Relaxed structures: amorphous In53Ga37Zn10 oxide

A learned potential made each cell by melting and quenching, and DFT then relaxed it at 0 K.

A cell of the glass, with its volume free (Ga14In22O58Zn4), relaxed in r2SCAN+rVV10:
98
Lattice="10.7404 0 0 0 10.7404 0 0 0 10.7404" pbc="T T T"
O 5.072 5.359 0.061
O 3.442 1.55 0.317
O 0.03 6.001 0.446
Ga 9.658 7.87 0.357
Zn 1.827 2.759 0.535
O 7.832 5.234 0.553
O 6.014 2.693 0.778
O 2.75 4.347 0.946
Ga 7.264 10.594 0.898
O 6.274 7.768 1.002
O 8.755 9.459 1.044
In 7.984 3.189 1.132
O 0.467 8.585 1.216
O 3.08 7.136 1.349
In 10.636 10.648 1.392
O 8.465 1.142 1.683
In 4.521 8.688 1.732
O 0.944 1.636 1.784
In 4.707 4.104 1.811
Ga 7.087 6.374 1.837
O 5.717 10.539 1.91
O 8.824 7.143 2.136
Zn 2.658 0.973 2.374
In 10.186 5.531 2.395
O 3.082 9.901 2.739
O 9.063 3.877 2.864
O 4.072 2.326 2.963
O 6.331 5.167 2.997
Ga 8.919 8.787 3.105
Ga 5.388 1.038 3.24
In 2.607 6.655 3.253
O 10.016 10.317 3.401
Ga 8.406 0.698 3.608
O 6.928 1.917 3.747
O 3.754 4.917 3.683
O 0.888 5.517 3.796
O 4.62 7.6 3.754
O 7.511 9.73 3.896
In 7.642 3.82 4.323
O 2.076 1.14 4.519
O 9.569 7.613 4.492
In 2.936 3.188 4.579
Ga 5.206 5.909 4.655
O 4.864 0.188 4.833
O 2.008 7.93 4.814
In 2.887 9.885 4.812
O 9.028 1.543 5.209
O 6.659 7.087 5.225
In 5.895 9.028 5.16
O 6.075 4.334 5.433
Ga 0.289 8.175 5.412
In 0.308 1.285 5.518
Zn 0.253 5.112 5.627
Ga 8.345 6.892 5.727
O 8.917 5.074 5.831
O 1.214 3.474 5.899
O 0.559 9.876 6.017
O 4.057 5.755 6.317
O 4.089 8.885 6.348
O 3.852 2.658 6.355
Zn 4.938 1.027 6.65
O 0.53 6.812 6.745
O 6.622 10.224 6.903
In 7.901 1.14 7.021
In 2.728 7.13 7.033
O 8.809 7.996 7.119
In 5.211 4.158 7.282
O 0.93 1.262 7.569
Ga 8.461 4.414 7.609
O 9.064 2.722 7.685
In 2.281 2.866 7.734
O 6.176 2.177 7.775
In 0.54 9.895 8.124
O 6.891 5.089 8.187
Ga 9.933 7.078 8.266
O 2.326 8.813 8.277
In 4.406 9.277 8.441
O 9.232 10.722 8.357
O 3.872 0.596 8.525
O 9.853 5.269 8.496
In 7.622 9.235 8.612
O 5.925 7.979 8.654
O 3.924 3.609 8.916
In 10.273 1.766 9.144
O 2.515 6.27 9.107
O 0.074 8.215 9.391
O 1.123 3.368 9.457
O 8.449 7.513 9.693
In 5.276 1.825 9.767
O 6.686 0.064 9.9
In 6.602 6.388 9.856
O 0.869 0.208 10.058
Ga 2.754 0.191 10.098
Ga 10.54 4.587 10.056
Ga 3.42 5.036 10.094
In 1.916 7.811 10.502
O 3.553 9.32 10.53
O 9.564 3.092 10.561

A cell of the glass, with its volume free (Ga15In21O58Zn4), relaxed in r2SCAN+rVV10:
98
Lattice="10.7463 0 0 0 10.7463 0 0 0 10.7463" pbc="T T T"
Ga 8.438 0.029 0.004
O 0.722 8.643 0.023
Ga 0.581 1.296 0.061
O 9.783 5.905 0.055
In 3.648 0.867 0.228
In 6.448 2.513 0.185
O 8.405 8.981 0.282
Ga 1.309 4.161 0.434
O 6.856 6.54 0.434
Ga 5.211 5.761 0.503
Ga 4.362 8.62 0.462
O 2.67 2.827 0.581
O 10.689 2.957 0.614
O 3.14 9.714 1.359
O 8.439 1.165 1.512
O 5.122 1.654 1.455
Ga 9.016 2.998 1.465
O 0.619 0.584 1.806
In 7.355 8.015 1.824
In 1.137 9.298 1.918
O 1.577 5.077 2.031
Zn 10.068 5.947 1.967
O 7.117 3.373 2.228
O 4.851 5.256 2.203
O 5.29 8.194 2.167
In 3.363 3.866 2.306
O 9.548 4.214 2.742
O 0.222 7.578 2.829
O 8.347 6.545 3.019
Zn 3.942 9.425 3.148
Zn 8.841 0.454 3.267
In 5.775 1.874 3.377
O 8.113 9.294 3.364
O 3.19 2.197 3.46
Ga 7.792 4.692 3.461
In 1.298 1.272 3.791
In 1.64 6.203 3.834
O 2.05 10.051 3.795
In 4.928 6.527 4.016
O 3.112 7.707 4.146
O 5.057 10.628 4.122
O 3.316 5.02 4.346
In 9.447 7.94 4.356
O 10.279 0.413 4.5
O 7.406 1.099 4.492
O 6.417 5.252 4.641
O 0.936 2.963 5.058
O 8.399 3.732 5.082
In 6.795 9.757 5.05
O 0.156 5.674 5.155
O 5.224 2.446 5.325
Ga 2.172 9.005 5.304
In 3.146 3.247 5.366
Ga 10.2 3.951 5.395
O 5.862 7.894 5.505
O 0.497 8.335 5.604
Ga 4.397 0.469 5.798
O 2.765 1.234 5.989
O 8.877 6.868 6.116
O 8.618 9.496 6.108
Ga 7.052 2.031 6.169
Ga 9.889 0.127 6.277
O 3.592 9.523 6.345
In 7.554 5.166 6.439
O 5.996 0.421 6.818
Ga 10.708 6.937 6.752
O 8.742 1.464 6.938
O 9.826 4.228 7.346
In 4.684 7.981 7.323
O 0.674 10.694 7.309
O 6.73 3.438 7.451
O 2.94 3.514 7.45
O 1.523 6.363 7.51
In 8.059 8.169 7.677
In 2.254 1.43 7.984
In 1.087 4.422 8.017
O 4.31 5.997 7.996
O 7.352 6.235 8.21
In 4.828 3.873 8.258
O 6.268 8.983 8.276
O 10.066 8.019 8.353
Ga 5.782 0.048 8.741
In 9.332 2.395 8.651
O 2.935 8.409 8.701
O 4.442 1.577 8.926
O 0.698 2.567 8.866
In 1.061 9.356 8.86
Ga 2.833 6.597 9.064
O 7.172 0.925 9.68
O 1.948 0.399 9.839
O 9.901 0.589 9.803
O 1.88 5.178 9.807
In 7.982 5.374 9.924
O 5.568 4.265 10.176
O 8.317 3.354 10.333
O 5.018 10.076 10.334
Zn 9.858 7.755 10.372
O 3.91 6.925 10.686
